Relaxed point defects in Zr10Sn3Si3 (P-62m)

Each is one defect in a periodic cell, named by the atoms that it adds and removes. Nearby atoms may have rearranged, and its site needn't be the most stable one. Unless it was free, the lattice is the bulk crystal's, which may come from another functional.

One interstitial He atom (HeSi3Sn3Zr10), relaxed in r2SCAN with the lattice free:
17
Lattice="0.0005 0.0002 -5.754 -4.1393 -7.1693 0.0007 -4.1393 7.1693 0.0001" pbc="T T T"
Zr -4.172 -2.33 -4.306
Zr -4.172 2.45 -4.307
He -4.173 -7.109 -2.919
Zr -3.076 -5.212 -2.919
Si -5.758 -4.363 -2.918
Si -1.618 -2.687 -2.918
Zr -7.215 -1.838 -2.918
Si -5.139 0.06 -2.919
Zr -2.224 0.06 -2.917
Zr -4.172 -2.33 -1.53
Zr -4.172 2.449 -1.53
Zr -5.193 -5.341 -0.041
Sn -2.535 -4.274 -0.042
Sn -6.674 -2.776 -0.041
Zr -1.054 -1.709 -0.042
Zr -6.269 0.06 -0.041
Sn -3.307 0.06 -0.04
